Relaxed structures from a DFT study of an O vacancy near the interface of amorphous Al2O3 on β-Ga2O3(-201)

They can include metastable forms and reference structures, such as a clean host or a free molecule. Learned potentials proposed many of the starting structures, and made any amorphous part.

A periodic cell (Al48Ga60O161, charge -1, net moment 1 μB), relaxed in HSE06:
269
Lattice="10.5862 0 0 0.3246 10.5813 0 0 0 25.3893" pbc="T T T"
Ga 3.665 6.947 0.018
Al 0.475 9.956 0.03
Ga 6.011 8.735 0.106
Ga 9.912 2.316 0.33
Ga 7.874 0.18 0.45
Ga 2.017 4.197 0.678
O 5.408 6.934 0.655
O 7.638 9.091 0.991
O 1.011 2.661 1.09
O 6.178 4.032 1.118
O 0.465 5.508 1.079
O 8.427 6.126 1.124
O 4.764 9.922 1.092
O 9.617 0.48 1.165
O 6.642 1.44 1.234
O 3.87 1.861 1.241
O 2.61 7.671 1.285
O 10.488 8.482 1.298
O 1.843 10.402 1.315
O 8.777 3.38 1.387
Ga 6.379 5.855 1.947
Ga 4.186 3.743 2.051
Ga 1.012 7.125 2.214
Ga 8.674 7.983 2.156
Ga 3.195 9.26 2.194
Ga 2.017 1.553 2.26
Ga 5.041 0.779 2.42
Ga 7.223 2.899 2.474
Ga 9.341 4.932 2.473
Ga 10.813 10.059 2.625
O 4.836 5.304 3.008
O 7.05 7.34 3.047
O 3.291 0.345 3.296
O 5.469 2.519 3.311
O 2.723 3.106 3.27
O 7.625 4.625 3.345
O 9.859 6.695 3.256
O 2.043 5.978 3.417
O 4.265 8.154 3.409
O 1.47 8.79 3.399
O 9.213 9.422 3.421
O 0.576 1.026 3.493
O 6.433 10.227 3.485
O 8.287 1.743 3.575
O 10.481 3.896 3.557
Ga 3.74 6.472 3.955
Ga 5.966 8.504 4.001
Ga 9.967 2.233 4.147
Ga 1.613 4.316 4.091
Ga 7.765 0.08 4.15
Ga 9.742 6.858 5.134
Ga 3.175 0.504 5.161
Ga 5.354 2.632 5.176
Ga 7.546 4.744 5.203
Ga 1.366 8.93 5.245
O 4.882 0.94 5.699
O 7.054 3.059 5.738
O 9.25 5.182 5.721
O 0.839 7.252 5.735
O 3.053 9.409 5.741
O 4.211 3.821 5.949
O 1.47 4.465 5.949
O 6.394 5.941 5.938
O 3.65 6.58 5.859
O 8.596 8.033 5.947
O 5.852 8.686 5.885
O 7.673 0.237 5.99
O 2.047 1.687 5.985
O 9.852 2.365 5.996
O 10.781 10.137 5.99
Ga 4.838 5.364 6.942
Ga 4.084 8.334 6.939
Ga 0.485 1.112 6.99
Ga 8.088 2.011 7.012
Ga 2.664 3.232 6.979
Ga 10.272 4.125 6.995
Ga 1.882 6.214 6.967
Ga 7.038 7.471 6.952
Ga 9.217 9.568 6.985
Ga 6.24 10.469 6.969
O 9.3 0.763 8.007
O 6.528 1.431 8
O 0.899 2.886 8.003
O 8.709 3.558 8.012
O 3.091 5.01 7.993
O 0.328 5.647 8.009
O 5.264 7.111 7.974
O 2.511 7.766 7.954
O 7.444 9.216 7.99
O 4.697 9.88 7.969
O 1.525 0.05 8.233
O 3.708 2.178 8.221
O 5.877 4.309 8.22
O 8.067 6.412 8.223
O 10.254 8.51 8.232
Ga 3.226 0.491 8.765
Ga 5.391 2.633 8.792
Ga 7.561 4.749 8.808
Ga 9.761 6.836 8.8
Ga 1.368 8.944 8.778
Ga 5.17 7.241 9.841
Ga 9.193 0.898 9.861
Ga 0.786 3.032 9.858
Ga 2.979 5.141 9.861
Ga 7.346 9.351 9.851
O 0.299 1.35 10.424
O 2.484 3.462 10.421
O 4.668 5.579 10.446
O 6.856 7.677 10.436
O 9.032 9.8 10.429
O 3.121 0.625 10.634
O 4.01 8.423 10.637
O 1.254 9.078 10.646
O 6.19 10.556 10.63
O 8.041 2.097 10.653
O 5.294 2.761 10.664
O 10.218 4.224 10.654
O 7.47 4.884 10.684
O 1.831 6.324 10.688
O 9.664 6.979 10.673
Ga 1.352 0.271 11.631
Ga 6.478 1.518 11.646
Ga 4.64 9.972 11.624
Ga 3.532 2.403 11.667
Ga 8.663 3.647 11.66
Ga 5.698 4.524 11.715
Ga 0.256 5.755 11.689
Ga 7.889 6.625 11.717
Ga 2.455 7.863 11.668
Ga 10.083 8.729 11.671
O 1.983 1.802 12.649
O 10.702 10.283 12.639
O 4.733 1.173 12.725
O 6.93 3.299 12.75
O 4.125 3.952 12.676
O 6.322 6.063 12.719
O 8.523 8.171 12.675
O 2.875 9.607 12.677
O 9.12 5.417 12.789
O 0.682 7.537 12.799
O 7.511 0.451 12.859
O 9.704 2.583 12.856
O 1.29 4.68 12.877
O 5.673 8.915 12.857
O 3.458 6.846 12.973
Ga 9.214 0.899 13.349
Ga 0.819 2.996 13.389
Ga 7.363 9.352 13.413
Ga 2.964 5.146 13.458
Ga 5.16 7.269 13.47
Al 2.798 9.738 14.439
Al 4.676 1.218 14.521
Al 6.894 3.386 14.539
Al 9.151 5.498 14.602
Al 0.567 7.65 14.603
O 6.301 1.768 15.015
O 4.452 10.165 14.955
O 8.549 3.883 15.095
O 0.196 5.986 15.133
O 1.301 0.245 15.156
O 9.089 0.986 15.192
O 0.741 2.909 15.222
O 5.676 4.531 15.228
O 2.167 8.247 15.169
O 2.884 5.045 15.272
O 8.03 6.678 15.334
O 5.352 7.378 15.321
O 7.275 9.495 15.261
O 3.537 2.314 15.372
O 9.996 8.762 15.411
Al 6.447 6.073 15.921
Al 1.863 1.717 16.003
Al 7.321 0.676 16.111
Al 4.068 3.905 16.112
Al 9.655 2.737 16.214
Al 5.578 9.06 16.165
Al 10.506 10.365 16.175
Al 8.47 8.303 16.426
Al 1.377 5.173 16.451
Al 2.345 8.329 16.967
O 5.656 0.131 17.063
O 0.113 1.383 17.127
O 7.988 2.259 17.081
O 10.507 4.181 17.192
O 8.733 10.214 17.238
O 6.77 8.091 17.342
O 3.956 9.059 17.258
O 2.674 4.205 17.444
O 6.93 5.262 17.404
O 1.517 6.801 17.355
O 2.61 1.043 17.542
O 1.045 9.47 17.462
O 5.104 3.526 17.684
O 9.323 7.204 17.713
Al 4.101 0.152 17.9
Al 6.987 3.417 18.088
Al 1.084 0.443 18.282
Al 8.212 5.963 18.359
Al 3.826 4.137 18.739
Al 0.34 7.435 18.692
Al 7.814 0.563 18.811
Al 10.233 4.128 18.92
O 8.481 4.279 18.975
Al 6.655 8.295 19.108
O 6.643 1.936 19.175
O 4.379 0.473 19.645
O 10.726 5.763 19.568
O 2.128 7.937 19.62
O 4.181 5.585 19.672
O 7.5 6.828 19.723
O 4.946 8.366 19.69
O 7.571 9.654 19.703
O 9.159 0.707 19.887
O 0.472 2.907 19.878
O 10.323 8.604 19.922
O 1.177 0.214 19.952
O 3.489 2.963 20.014
Al 3.632 7.207 20.108
Al 5.226 2.091 20.273
Al 1.946 3.091 20.84
Al 1.249 9.142 20.824
Al 4.443 9.741 20.768
Al 10.533 1.301 20.911
Al 9.077 9.629 20.869
O 5.813 3.742 20.969
Al 5.044 5.325 21.346
Al 0.341 5.828 21.317
Al 8.014 6.509 21.393
O 1.677 4.674 21.706
O 2.938 9.47 21.729
O 9.255 5.244 21.839
O 4.133 6.906 21.786
O 8.677 8.039 21.928
O 10.622 10.257 21.911
O 5.417 1.495 21.964
O 1.573 1.859 21.982
O 0.936 7.325 22.002
O 5.585 9.349 22.038
O 6.434 6.259 22.068
O 9.499 2.218 22.233
O 8.166 10.561 22.316
Al 6.183 0.093 22.738
Al 5.615 3.151 22.763
O 4.309 4.442 22.774
Al 5.527 7.69 22.783
Al 8.896 3.737 22.902
Al 9.277 0.658 23.224
Al 2.667 4.758 23.205
O 7.2 3.699 23.482
Al 3.092 9.499 23.506
Al 1.742 1.782 23.712
Al 1.008 7.395 23.727
Al 8.66 8.29 23.68
O 6.935 7.998 23.966
O 3.055 0.581 24.09
O 4.274 8.266 24.111
O 2.117 3.441 24.212
O 2.314 6.207 24.198
O 9.912 7.025 24.233
O 1.557 8.974 24.251
O 0.25 1.048 24.356
O 5.277 2.43 24.401
O 9.757 4.122 24.407
O 9.456 9.724 24.385
O 6.175 10.507 24.475
O 8.271 1.663 24.664
Al 4.499 0.982 25.141
Al 6.834 2.88 25.148
Al 9.672 5.631 25.309

A periodic cell (Al48Ga60O162), relaxed in r2SCAN:
270
Lattice="10.5862 0 0 0.3246 10.5813 0 0 0 25.3893" pbc="T T T"
Ga 5.704 8.668 0.048
Al 0.487 9.945 0.039
Ga 3.59 6.553 0.241
Ga 9.922 2.297 0.326
Ga 1.752 4.302 0.314
Ga 7.793 0.21 0.513
O 7.738 8.947 0.708
O 5.36 6.919 0.79
O 3.374 4.792 1.027
O 1.015 2.737 1.057
O 0.395 5.526 1.105
O 8.409 6.141 1.127
O 4.733 9.911 1.131
O 9.575 0.461 1.151
O 3.868 1.873 1.235
O 6.221 4.014 1.166
O 6.621 1.41 1.308
O 2.597 7.691 1.299
O 10.476 8.498 1.319
O 1.831 10.43 1.304
O 8.801 3.357 1.388
Ga 6.424 5.877 1.995
Ga 2.054 1.619 2.207
Ga 4.322 3.728 2.201
Ga 1.037 7.152 2.215
Ga 8.713 7.978 2.185
Ga 3.179 9.253 2.198
Ga 5.024 0.776 2.415
Ga 9.402 4.934 2.424
Ga 7.266 2.912 2.488
Ga 10.824 10.097 2.628
O 7.095 7.398 3.067
O 4.98 5.293 3.202
O 3.292 0.359 3.297
O 5.494 2.517 3.343
O 2.768 3.13 3.268
O 7.686 4.646 3.343
O 9.885 6.713 3.266
O 4.27 8.169 3.444
O 1.47 8.833 3.415
O 9.2 9.459 3.398
O 0.598 1.077 3.457
O 2.065 6.018 3.454
O 6.456 10.227 3.454
O 8.31 1.763 3.597
O 10.51 3.923 3.565
Ga 3.78 6.473 3.973
Ga 5.971 8.524 4.011
Ga 9.996 2.263 4.15
Ga 1.649 4.338 4.072
Ga 7.765 0.105 4.16
Ga 9.763 6.867 5.138
Ga 3.183 0.522 5.152
Ga 5.372 2.646 5.209
Ga 7.562 4.768 5.192
Ga 1.382 8.947 5.256
O 4.897 0.944 5.697
O 7.075 3.081 5.743
O 9.264 5.199 5.736
O 0.852 7.273 5.754
O 3.066 9.431 5.758
O 1.487 4.48 5.943
O 6.415 5.962 5.941
O 3.666 6.599 5.882
O 8.611 8.052 5.936
O 5.868 8.706 5.892
O 7.679 0.254 5.994
O 2.055 1.706 5.974
O 9.866 2.383 5.998
O 4.222 3.839 5.953
O 10.784 10.163 5.972
Ga 4.857 5.381 6.948
Ga 4.098 8.345 6.944
Ga 0.499 1.127 6.99
Ga 8.105 2.029 7.014
Ga 2.674 3.248 6.98
Ga 10.291 4.138 6.992
Ga 1.903 6.225 6.965
Ga 7.059 7.485 6.957
Ga 9.232 9.582 6.986
Ga 6.252 10.478 6.974
O 9.313 0.771 8.003
O 6.542 1.444 7.997
O 0.915 2.894 8
O 8.732 3.567 8.018
O 3.107 5.017 7.994
O 0.352 5.654 8.013
O 5.285 7.123 7.976
O 2.531 7.773 7.966
O 7.462 9.226 7.988
O 4.717 9.886 7.978
O 1.54 0.057 8.219
O 3.725 2.183 8.205
O 5.897 4.318 8.21
O 8.089 6.422 8.214
O 10.273 8.519 8.218
Ga 3.239 0.5 8.763
Ga 5.403 2.645 8.791
Ga 7.58 4.76 8.805
Ga 9.782 6.845 8.797
Ga 1.384 8.953 8.779
Ga 5.175 7.253 9.845
Ga 9.199 0.909 9.862
Ga 0.791 3.044 9.859
Ga 2.982 5.153 9.861
Ga 7.352 9.361 9.854
O 0.31 1.355 10.409
O 2.495 3.467 10.404
O 4.676 5.586 10.433
O 6.867 7.683 10.422
O 9.043 9.805 10.415
O 3.124 0.637 10.624
O 8.04 2.113 10.628
O 10.216 4.241 10.628
O 4.008 8.442 10.613
O 1.258 9.09 10.636
O 6.189 10.572 10.604
O 5.298 2.772 10.653
O 7.473 4.893 10.671
O 1.829 6.343 10.661
O 9.67 6.991 10.662
Ga 1.357 0.28 11.63
Ga 6.485 1.526 11.643
Ga 4.646 9.982 11.624
Ga 3.536 2.41 11.661
Ga 8.669 3.657 11.657
Ga 5.703 4.53 11.708
Ga 0.261 5.768 11.684
Ga 7.892 6.632 11.712
Ga 2.46 7.874 11.664
Ga 10.088 8.736 11.669
O 1.989 1.811 12.638
O 10.708 10.288 12.631
O 4.739 1.17 12.708
O 6.934 3.299 12.736
O 4.134 3.956 12.666
O 6.327 6.068 12.707
O 8.531 8.174 12.669
O 2.88 9.611 12.667
O 7.521 0.447 12.835
O 9.715 2.584 12.835
O 1.304 4.681 12.845
O 9.119 5.416 12.77
O 0.69 7.538 12.785
O 5.687 8.911 12.834
O 3.469 6.849 12.948
Ga 9.219 0.904 13.351
Ga 0.825 3.006 13.39
Ga 7.371 9.353 13.419
Ga 2.972 5.153 13.451
Ga 5.166 7.271 13.475
Al 2.796 9.736 14.44
Al 4.678 1.209 14.513
Al 6.894 3.382 14.536
Al 9.139 5.497 14.593
Al 0.571 7.641 14.603
O 4.457 10.153 14.936
O 6.305 1.761 14.996
O 1.3 0.262 15.133
O 8.55 3.878 15.078
O 0.191 5.969 15.102
O 9.086 0.983 15.187
O 0.748 2.938 15.222
O 5.682 4.533 15.224
O 2.171 8.241 15.164
O 3.535 2.312 15.344
O 2.89 5.049 15.259
O 8.01 6.673 15.319
O 5.341 7.374 15.323
O 7.276 9.487 15.261
O 9.99 8.753 15.403
Al 6.437 6.072 15.946
Al 1.866 1.728 15.998
Al 7.312 0.68 16.122
Al 4.073 3.896 16.092
Al 9.647 2.748 16.223
Al 5.569 9.056 16.167
Al 10.504 10.361 16.169
Al 1.36 5.147 16.43
Al 8.462 8.279 16.419
O 5.65 0.134 17.05
Al 2.343 8.308 16.979
O 0.11 1.389 17.12
O 7.983 2.272 17.07
O 10.487 4.183 17.195
O 8.732 10.218 17.249
O 1.486 6.777 17.319
O 6.762 8.084 17.349
O 3.955 9.055 17.253
O 2.658 4.168 17.42
O 6.908 5.272 17.446
O 1.052 9.478 17.433
O 2.613 1.05 17.539
O 5.101 3.488 17.66
O 9.302 7.161 17.691
Al 4.1 0.149 17.9
Al 6.98 3.406 18.105
Al 1.086 0.442 18.268
Al 8.197 5.952 18.42
Al 3.819 4.102 18.712
Al 0.298 7.389 18.661
Al 7.819 0.546 18.828
Al 10.229 4.129 18.93
O 8.474 4.259 19.001
Al 6.652 8.281 19.123
O 6.64 1.902 19.166
O 2.14 7.904 19.53
O 4.368 0.447 19.648
O 4.219 5.558 19.615
O 10.733 5.753 19.586
O 4.942 8.338 19.691
O 7.548 9.653 19.721
O 7.569 6.877 19.79
O 1.136 0.171 19.941
O 9.151 0.689 19.94
O 0.471 2.885 19.861
O 10.287 8.604 19.854
O 3.489 2.947 20.009
Al 3.633 7.165 20.063
Al 5.22 2.06 20.266
Al 1.275 9.062 20.722
Al 1.944 3.087 20.834
Al 4.424 9.713 20.776
Al 10.546 1.309 20.892
O 5.86 3.708 20.932
Al 9.036 9.622 20.874
Al 5.079 5.292 21.297
Al 0.378 5.873 21.352
Al 8.052 6.625 21.51
O 1.69 4.676 21.689
O 2.912 9.409 21.702
O 4.064 6.832 21.756
O 1.539 1.794 21.92
O 9.28 5.304 21.879
O 0.867 7.453 21.923
O 5.361 1.475 21.968
O 6.418 6.285 22.036
O 5.564 9.301 22.044
O 10.595 10.085 21.976
O 8.788 8.135 22.09
O 9.51 2.229 22.239
O 7.795 0.077 22.287
Al 6.137 0.067 22.732
Al 5.638 3.131 22.736
O 4.346 4.4 22.716
Al 5.387 7.63 22.78
Al 8.928 3.785 22.891
Al 10.516 8.409 23.087
Al 9.178 0.716 23.244
Al 2.712 4.725 23.177
O 7.225 3.708 23.482
Al 2.954 9.326 23.511
Al 1.727 1.668 23.646
O 6.706 7.889 24.005
O 3.01 0.465 24.076
O 2.163 3.301 24.1
O 1.341 9.015 24.136
O 4.175 8.174 24.151
O 9.658 7.138 24.255
O 9.483 9.672 24.285
O 0.192 1.07 24.353
O 5.286 2.425 24.397
O 9.8 4.162 24.413
O 2.318 5.871 24.413
Al 8.321 8.292 24.402
O 6.133 10.483 24.488
O 8.216 1.638 24.682
Al 4.437 0.993 25.092
Al 6.822 2.922 25.136
Al 9.676 5.722 25.253
